Relaxed structures: Fm-3m SrCl2(110) on P-421m BaS3(001)

4 cells of SrCl2(110) on 3 of BaS3(001), with [1-10] along [110]; the film is strained by +4.6% and −1.3% in the plane and −0.6% along its normal. The learned potential PET-MAD placed the film on the substrate, for up to three pairs of terminations. DFT then relaxed up to 6 Å on each side of the interface, with the rest of the substrate held and the rest of the film rigid, and the same atoms of each slab alone.

The interface (30 Ba, 64 Cl, 90 S and 32 Sr atoms), relaxed in r2SCAN+rVV10:
216
Lattice="6.8689 6.8689 0 -13.7377 6.8689 0 0 0 53.76" pbc="T T F"
S -1.218 2.229 6.826
S -5.669 4.654 6.839
S 1.2 4.654 6.839
S -8.087 9.098 6.826
S -1.218 9.098 6.826
S -5.669 11.523 6.839
S -0.012 3.438 8.003
S -6.881 10.306 8.003
S -0.012 10.306 8.003
Ba -0.005 0.014 8.693
Ba -3.437 3.442 8.691
Ba 3.431 3.442 8.691
Ba -6.874 6.883 8.693
Ba -0.005 6.883 8.693
Ba -3.437 10.311 8.691
S -10.3 6.87 9.562
S -3.431 6.87 9.562
S 3.437 6.87 9.562
S -9.063 5.627 10.661
S -2.194 5.627 10.661
S 4.675 5.627 10.661
S -11.541 8.108 10.665
S -4.672 8.108 10.665
S 2.197 8.108 10.665
S -1.246 2.189 10.927
S -5.633 4.675 10.924
S 1.236 4.675 10.924
S -8.115 9.058 10.927
S -1.246 9.058 10.927
S -5.633 11.544 10.924
S -0.002 3.432 12.042
S -6.871 10.301 12.042
S -0.002 10.301 12.042
Ba 0 0 12.902
Ba -3.434 3.434 12.902
Ba 3.434 3.434 12.902
Ba -6.869 6.869 12.902
Ba 0 6.869 12.902
Ba -3.434 10.303 12.902
S -10.303 6.869 13.766
S -3.434 6.869 13.766
S 3.434 6.869 13.766
S -9.072 5.638 14.889
S -2.204 5.638 14.889
S 4.665 5.638 14.889
S -11.534 8.1 14.889
S -4.665 8.1 14.889
S 2.204 8.1 14.889
S -1.231 2.204 15.08
S -5.638 4.665 15.08
S 1.231 4.665 15.08
S -8.1 9.072 15.08
S -1.231 9.073 15.08
S -5.638 11.534 15.08
S -6.869 3.434 16.202
S 0 3.434 16.202
S -6.869 10.303 16.202
Ba 0 0 17.066
Ba -3.434 3.434 17.066
Ba 3.434 3.434 17.066
Ba -6.869 6.869 17.066
Ba 0 6.869 17.066
Ba -3.434 10.303 17.066
S -10.303 6.869 17.93
S -3.434 6.869 17.93
S 3.434 6.869 17.93
S -9.072 5.638 19.053
S -2.204 5.638 19.053
S 4.665 5.638 19.053
S -11.534 8.1 19.053
S -4.665 8.1 19.053
S 2.204 8.1 19.053
S -1.231 2.204 19.243
S -5.638 4.665 19.243
S 1.231 4.665 19.243
S -8.1 9.072 19.243
S -1.231 9.073 19.243
S -5.638 11.534 19.243
S -6.869 3.434 20.366
S 0 3.434 20.366
S -6.869 10.303 20.366
Ba 0 0 21.23
Ba -3.434 3.434 21.23
Ba 3.434 3.434 21.23
Ba -6.869 6.869 21.23
Ba 0 6.869 21.23
Ba -3.434 10.303 21.23
S -10.309 6.875 22.047
S -3.425 6.86 22.047
S 3.436 6.867 22.08
S -9.059 5.624 23.141
S -4.675 8.11 23.142
S -2.201 5.635 23.203
S 4.679 5.623 23.195
S -11.534 8.1 23.202
S 2.193 8.108 23.198
S -5.607 4.654 23.44
S -1.22 9.04 23.443
S -8.128 9.08 23.439
S -5.647 11.563 23.441
S -1.24 2.191 23.581
S 1.24 4.673 23.59
S -6.876 10.309 24.544
S 0.011 10.293 24.546
S -0.002 3.43 24.688
Ba -6.867 6.867 25.333
Ba -3.434 10.301 25.333
Ba -3.44 3.509 25.524
Ba -13.656 6.863 25.527
Ba -0.08 6.873 25.535
Ba -10.294 10.222 25.527
S 3.442 6.861 25.908
S -10.21 6.776 26.04
S -3.522 6.953 26.039
S -8.918 5.483 27.065
S -4.813 8.246 27.066
S 4.629 5.676 27.153
S 2.258 8.047 27.153
S -2.389 5.814 27.32
S -11.346 7.913 27.319
Cl -0.391 0.564 29.608
Cl -2.853 3.027 29.609
Cl 2.872 3.829 29.609
Cl -5.675 5.529 29.6
Cl 0.407 6.289 29.602
Cl -8.045 8.194 29.601
Cl -2.092 9.111 29.597
Cl -4.757 11.48 29.601
Sr 3.444 6.861 29.777
Sr -8.626 5.193 29.989
Sr -5.093 8.529 29.99
Sr 0.01 3.426 30.099
Sr -4.299 4.269 32.007
Sr -0.833 7.735 32.006
Sr -9.42 9.453 32.008
Sr -6.016 12.856 32.008
Cl 4.74 5.566 32.095
Cl 2.148 8.155 32.093
Cl -7.276 3.842 32.215
Cl -9.919 6.486 32.187
Cl -3.799 7.235 32.186
Cl -6.443 9.879 32.216
Cl 1.338 2.098 32.254
Cl -1.318 4.755 32.254
Cl -0.42 0.421 34.586
Cl -2.996 2.996 34.586
Sr 0.009 3.426 34.586
Cl 3.014 3.855 34.586
Sr -8.577 5.143 34.586
Cl -5.571 5.572 34.586
Cl 0.439 6.431 34.586
Sr 3.444 6.86 34.586
Cl -8.147 8.148 34.586
Sr -5.142 8.577 34.586
Cl -2.137 9.007 34.586
Cl -4.713 11.582 34.586
Cl 1.297 2.138 37.032
Cl -7.289 3.855 37.032
Sr -4.284 4.284 37.032
Cl -1.278 4.714 37.032
Cl 4.732 5.572 37.032
Cl -9.865 6.431 37.032
Cl -3.854 7.289 37.032
Sr -0.849 7.719 37.032
Cl 2.156 8.148 37.032
Sr -9.435 9.436 37.032
Cl -6.43 9.865 37.032
Sr -6.001 12.87 37.032
Cl -0.42 0.421 39.478
Cl -2.996 2.996 39.478
Sr 0.009 3.426 39.478
Cl 3.014 3.855 39.478
Sr -8.577 5.143 39.478
Cl -5.571 5.572 39.478
Cl 0.439 6.431 39.478
Sr 3.444 6.86 39.478
Cl -8.147 8.148 39.478
Sr -5.142 8.577 39.478
Cl -2.137 9.007 39.478
Cl -4.713 11.582 39.478
Cl 1.297 2.138 41.924
Cl -7.289 3.855 41.924
Sr -4.284 4.284 41.924
Cl -1.278 4.714 41.924
Cl 4.732 5.572 41.924
Cl -9.865 6.431 41.924
Cl -3.854 7.289 41.924
Sr -0.849 7.719 41.924
Cl 2.156 8.148 41.924
Sr -9.435 9.436 41.924
Cl -6.43 9.865 41.924
Sr -6.001 12.87 41.924
Cl -0.442 0.448 44.326
Cl -2.971 2.978 44.325
Cl 2.992 3.882 44.326
Cl -5.594 5.599 44.326
Cl 0.464 6.412 44.325
Cl -8.123 8.129 44.325
Cl -2.16 9.034 44.326
Cl -4.688 11.564 44.325
Sr 0.01 3.43 44.505
Sr -8.576 5.147 44.505
Sr 3.444 6.864 44.505
Sr -5.142 8.581 44.505
Sr -4.284 4.286 46.537
Sr -0.849 7.721 46.537
Sr -9.435 9.438 46.537
Sr -6.001 12.872 46.537
Cl 1.363 2.073 46.88
Cl -7.223 3.79 46.88
Cl -1.341 4.778 46.878
Cl 4.798 5.508 46.88
Cl -9.927 6.495 46.878
Cl -3.788 7.225 46.88
Cl 2.093 8.212 46.878
Cl -6.493 9.929 46.878

The strained slab of Fm-3m SrCl2(110) alone (64 Cl and 32 Sr atoms), relaxed in r2SCAN+rVV10:
96
Lattice="6.8689 6.8689 0 -13.7377 6.8689 0 0 0 30.72" pbc="T T F"
Cl -0.481 0.484 6.735
Cl -2.931 2.934 6.734
Cl 2.954 3.918 6.735
Cl -5.632 5.636 6.735
Cl 0.503 6.368 6.734
Cl -8.083 8.086 6.734
Cl -2.198 9.07 6.735
Cl -4.648 11.52 6.734
Sr 0.01 3.427 7.08
Sr -8.576 5.144 7.08
Sr 3.445 6.862 7.08
Sr -5.141 8.579 7.08
Sr -4.284 4.285 9.11
Sr -0.85 7.72 9.11
Sr -9.436 9.437 9.11
Sr -6.001 12.871 9.11
Cl 1.321 2.116 9.29
Cl -7.265 3.833 9.29
Cl -1.302 4.737 9.29
Cl 4.755 5.55 9.29
Cl -9.888 6.454 9.29
Cl -3.831 7.267 9.29
Cl 2.132 8.171 9.29
Cl -6.454 9.889 9.29
Cl -0.42 0.42 11.692
Cl -2.995 2.996 11.692
Sr 0.01 3.425 11.692
Cl 3.015 3.855 11.692
Sr -8.576 5.143 11.692
Cl -5.571 5.572 11.692
Cl 0.439 6.431 11.692
Sr 3.444 6.86 11.692
Cl -8.147 8.148 11.692
Sr -5.142 8.577 11.692
Cl -2.137 9.006 11.692
Cl -4.713 11.582 11.692
Cl 1.297 2.138 14.138
Cl -7.289 3.855 14.138
Sr -4.283 4.284 14.138
Cl -1.278 4.713 14.138
Cl 4.732 5.572 14.138
Cl -9.864 6.431 14.138
Cl -3.854 7.289 14.138
Sr -0.849 7.718 14.138
Cl 2.156 8.148 14.138
Sr -9.435 9.436 14.138
Cl -6.43 9.865 14.138
Sr -6.001 12.87 14.138
Cl -0.42 0.42 16.584
Cl -2.995 2.996 16.584
Sr 0.01 3.425 16.584
Cl 3.015 3.855 16.584
Sr -8.576 5.143 16.584
Cl -5.571 5.572 16.584
Cl 0.439 6.431 16.584
Sr 3.444 6.86 16.584
Cl -8.147 8.148 16.584
Sr -5.142 8.577 16.584
Cl -2.137 9.006 16.584
Cl -4.713 11.582 16.584
Cl 1.297 2.138 19.03
Cl -7.289 3.855 19.03
Sr -4.283 4.284 19.03
Cl -1.278 4.713 19.03
Cl 4.732 5.572 19.03
Cl -9.864 6.431 19.03
Cl -3.854 7.289 19.03
Sr -0.849 7.718 19.03
Cl 2.156 8.148 19.03
Sr -9.435 9.436 19.03
Cl -6.43 9.865 19.03
Sr -6.001 12.87 19.03
Cl -0.442 0.447 21.432
Cl -2.971 2.977 21.431
Cl 2.992 3.882 21.432
Cl -5.594 5.599 21.432
Cl 0.464 6.412 21.431
Cl -8.122 8.129 21.431
Cl -2.159 9.033 21.432
Cl -4.688 11.563 21.431
Sr 0.01 3.429 21.611
Sr -8.576 5.147 21.611
Sr 3.445 6.864 21.611
Sr -5.141 8.581 21.611
Sr -4.283 4.286 23.643
Sr -0.849 7.72 23.643
Sr -9.435 9.437 23.643
Sr -6.001 12.872 23.643
Cl 1.364 2.073 23.986
Cl -7.222 3.79 23.986
Cl -1.341 4.777 23.984
Cl 4.798 5.507 23.986
Cl -9.927 6.495 23.984
Cl -3.788 7.224 23.986
Cl 2.094 8.212 23.984
Cl -6.492 9.929 23.984
